Relaxed structures from a DFT study of the bcc W(110) / 1 atomic plane of bcc Mo(110) / bcc W(110) junction

They can include metastable forms and reference structures, such as a clean host or a free molecule. Learned potentials proposed many of the starting structures, and made any amorphous part.

The stack (Mo4W40), relaxed in r2SCAN under constraints:
44
Lattice="5.4783 0 0 -1.8261 5.165 0 0 0 36" pbc="T T F"
W 0.913 1.291 6.5
W 3.652 1.291 6.5
W 0 3.874 6.5
W 2.739 3.874 6.5
W 0 0 8.744
W 2.739 0 8.744
W -0.913 2.583 8.744
W 1.826 2.583 8.744
W 0.912 1.29 10.991
W 3.652 1.29 10.991
W -0.001 3.873 10.991
W 2.739 3.873 10.991
W 1.825 2.581 13.233
W 4.564 2.581 13.233
W 0.912 5.163 13.233
W 3.651 5.163 13.233
W 0.912 1.289 15.479
W 3.651 1.289 15.48
W -0.001 3.871 15.48
W 2.738 3.871 15.479
Mo 1.825 2.58 17.714
Mo 4.564 2.58 17.714
Mo 0.912 5.162 17.714
Mo 3.651 5.162 17.714
W 0.912 1.289 19.948
W 3.651 1.289 19.948
W -0.001 3.871 19.948
W 2.738 3.871 19.948
W 1.826 2.581 22.194
W 4.565 2.581 22.194
W 0.913 5.163 22.194
W 3.652 5.163 22.194
W 0.913 1.29 24.436
W 3.652 1.29 24.436
W 0 3.873 24.436
W 2.739 3.873 24.436
W 0 0 26.683
W 2.739 0 26.683
W -0.913 2.583 26.683
W 1.826 2.583 26.683
W 0.913 1.292 28.927
W 3.652 1.292 28.927
W 0 3.874 28.927
W 2.739 3.874 28.927

One of the parted halves (Mo4W20), relaxed in r2SCAN with the first 8 atoms held:
24
Lattice="5.4783 0 0 -1.8261 5.165 0 0 0 36" pbc="T T F"
W 0.913 1.291 6.5
W 3.652 1.291 6.5
W 0 3.874 6.5
W 2.739 3.874 6.5
W 0 0 8.744
W 2.739 0 8.744
W -0.913 2.583 8.744
W 1.826 2.583 8.744
W 0.913 1.293 10.99
W 3.652 1.293 10.991
W 0 3.875 10.99
W 2.739 3.875 10.99
W 0 0.002 13.233
W 2.74 0.003 13.233
W -0.912 2.585 13.233
W 1.826 2.585 13.233
W 0.913 1.295 15.488
W 3.652 1.295 15.487
W 0 3.877 15.488
W 2.739 3.877 15.487
Mo 0 0.004 17.623
Mo 2.739 0.005 17.624
Mo -0.913 2.588 17.624
Mo 1.826 2.587 17.624

One of the parted halves (W20), relaxed in r2SCAN with the first 8 atoms held:
20
Lattice="5.4783 0 0 -1.8261 5.165 0 0 0 36" pbc="T T F"
W 0 0 26.683
W 2.739 0 26.683
W -0.913 2.583 26.683
W 1.826 2.583 26.683
W 0.913 1.292 28.927
W 3.652 1.292 28.927
W 0 3.874 28.927
W 2.739 3.874 28.927
W 0.914 1.295 20.017
W 3.653 1.295 20.017
W 0.001 3.878 20.017
W 2.74 3.878 20.017
W 0.001 0.003 22.186
W 2.74 0.003 22.186
W -0.912 2.585 22.186
W 1.827 2.586 22.186
W 0.913 1.293 24.435
W 3.652 1.293 24.435
W 0 3.876 24.435
W 2.739 3.876 24.435
